Relaxed structures: P63mc CdSe(0001)B on R-3m Ca2AsI(0001)

4 cells of CdSe(0001)B on 4 of Ca2AsI(0001), with [11-20] along [1-210]; the film is strained by +1.0% and +1.0% in the plane and −0.9% along its normal. The learned potential PET-MAD placed the film on the substrate, for up to three pairs of terminations. DFT then relaxed up to 6 Å on each side of the interface, with the rest of the substrate held and the rest of the film rigid, and the same atoms of each slab alone.

The interface (12 As, 24 Ca, 28 Cd, 12 I and 28 Se atoms), relaxed in r2SCAN+rVV10:
104
Lattice="-8.7439 0 0 4.372 -7.5725 0 0 0 61.44" pbc="T T F"
I 2.058 -6.387 6.644
I -0.128 -2.601 6.644
Ca 2.035 -3.876 8.658
Ca -0.151 -0.089 8.658
Ca 0.115 -7.511 8.849
Ca -2.071 -3.725 8.849
As -4.374 -5.052 10.077
As -6.56 -1.265 10.077
As -0.004 -5.055 10.336
As -2.19 -1.269 10.336
Ca -2.244 -6.346 11.602
Ca -4.43 -2.56 11.602
Ca 2.237 -6.284 11.685
Ca 0.051 -2.498 11.685
I -2.186 -3.786 13.894
I 2.186 -3.786 13.894
I -4.372 0 13.894
I 0 0 13.894
Ca -4.372 -5.048 16.153
Ca 0 -5.048 16.153
Ca -6.558 -1.262 16.153
Ca -2.186 -1.262 16.153
As -2.186 -6.31 17.596
As 2.186 -6.31 17.596
As -4.372 -2.524 17.596
As 0 -2.524 17.596
Ca -2.186 -3.786 19.039
Ca 2.186 -3.786 19.039
Ca -4.372 0 19.039
Ca 0 0 19.039
I -4.372 -5.048 21.298
I 0 -5.048 21.298
I -6.558 -1.262 21.298
I -2.186 -1.262 21.298
Ca -2.2 -6.311 23.532
Ca -4.391 -2.516 23.53
Ca -0.007 -2.514 23.532
Ca 2.175 -6.305 23.579
As -6.57 -3.75 24.965
As -2.2 -3.78 25.016
As -8.728 -0.011 24.97
As -4.411 -0.01 24.963
Ca -6.568 -1.258 26.331
Ca -4.359 -5.028 26.448
Ca -0.042 -5.027 26.439
Ca -2.2 -1.287 26.446
I 2.164 -6.302 27.897
I -6.614 -1.243 29.58
Se -4.231 -4.921 29.89
Se -0.234 -4.926 29.871
Se -2.236 -1.463 29.883
Cd 0.25 -7.384 30.689
Cd 4.021 -7.382 30.689
Cd 2.136 -4.118 30.69
Cd -2.227 -3.771 31.129
Se -0.076 -7.551 33.342
Se 4.306 -7.55 33.345
Se 2.117 -3.753 33.343
Se -2.253 -3.762 33.71
Cd -6.631 -1.234 34.24
Cd -4.498 -5.052 34.252
Cd -0.012 -5.055 34.254
Cd -2.26 -1.173 34.253
Se -4.442 -5.026 36.909
Se -0.07 -5.026 36.909
Se -6.628 -1.24 36.909
Se -2.256 -1.24 36.909
Cd -0.07 -7.55 37.741
Cd 4.302 -7.55 37.741
Cd -2.256 -3.764 37.741
Cd 2.116 -3.764 37.741
Se -0.069 -7.55 40.402
Se 4.303 -7.55 40.402
Se -2.255 -3.764 40.402
Se 2.116 -3.764 40.402
Cd -4.441 -5.026 41.234
Cd -0.07 -5.026 41.234
Cd -6.628 -1.24 41.234
Cd -2.256 -1.24 41.234
Se -4.442 -5.026 43.894
Se -0.07 -5.026 43.894
Se -6.628 -1.24 43.894
Se -2.256 -1.24 43.894
Cd -0.07 -7.55 44.726
Cd 4.302 -7.55 44.726
Cd -2.256 -3.764 44.726
Cd 2.116 -3.764 44.726
Se -0.069 -7.55 47.387
Se 4.303 -7.55 47.387
Se -2.255 -3.764 47.387
Se 2.116 -3.764 47.387
Cd -4.469 -5.009 48.184
Cd -0.041 -5.01 48.178
Cd -6.626 -1.272 48.182
Cd -2.254 -1.239 48.192
Se -4.611 -4.931 50.876
Se 0.071 -4.94 50.862
Cd -2.266 -3.875 50.948
Se -6.627 -1.426 50.873
Se -2.251 -1.235 50.917
Cd -4.331 -7.485 50.956
Cd -0.171 -7.495 50.952
Cd 2.099 -3.764 52.409
Se 1.983 -3.815 54.82

The strained slab of P63mc CdSe(0001)B alone (28 Cd and 28 Se atoms), relaxed in r2SCAN+rVV10:
56
Lattice="-8.7439 0 0 4.372 -7.5725 0 0 0 38.4" pbc="T T F"
Se -4.402 -4.986 6.672
Se -0.161 -4.985 6.673
Se -2.279 -1.309 6.67
Cd 0.378 -7.276 7.722
Cd 3.809 -7.275 7.725
Cd 2.092 -4.304 7.721
Cd -2.28 -3.76 7.744
Se -0.101 -7.546 10.315
Se 4.28 -7.546 10.318
Se 2.09 -3.752 10.314
Se -2.282 -3.757 10.397
Cd -4.469 -5.017 11.172
Cd -0.097 -5.018 11.171
Cd -6.656 -1.233 11.17
Cd -2.285 -1.233 11.172
Se -4.463 -5.021 13.823
Se -0.091 -5.021 13.823
Se -6.649 -1.235 13.823
Se -2.277 -1.235 13.823
Cd -0.091 -7.546 14.655
Cd 4.281 -7.546 14.655
Cd -2.277 -3.76 14.655
Cd 2.095 -3.76 14.655
Se -0.091 -7.546 17.316
Se 4.281 -7.546 17.316
Se -2.277 -3.759 17.316
Se 2.095 -3.759 17.316
Cd -4.463 -5.021 18.148
Cd -0.091 -5.021 18.148
Cd -6.649 -1.235 18.148
Cd -2.277 -1.235 18.148
Se -4.463 -5.021 20.808
Se -0.091 -5.021 20.808
Se -6.649 -1.235 20.808
Se -2.277 -1.235 20.808
Cd -0.091 -7.546 21.64
Cd 4.281 -7.546 21.64
Cd -2.277 -3.76 21.64
Cd 2.095 -3.76 21.64
Se -0.091 -7.546 24.301
Se 4.281 -7.546 24.301
Se -2.277 -3.759 24.301
Se 2.095 -3.759 24.301
Cd -4.491 -5.005 25.098
Cd -0.063 -5.005 25.092
Cd -6.648 -1.268 25.096
Cd -2.276 -1.234 25.106
Se -4.632 -4.926 27.791
Se 0.049 -4.936 27.776
Se -6.649 -1.422 27.787
Se -2.273 -1.231 27.832
Cd -4.353 -7.481 27.87
Cd -0.192 -7.491 27.866
Cd -2.287 -3.87 27.862
Cd 2.077 -3.76 29.323
Se 1.962 -3.811 31.734
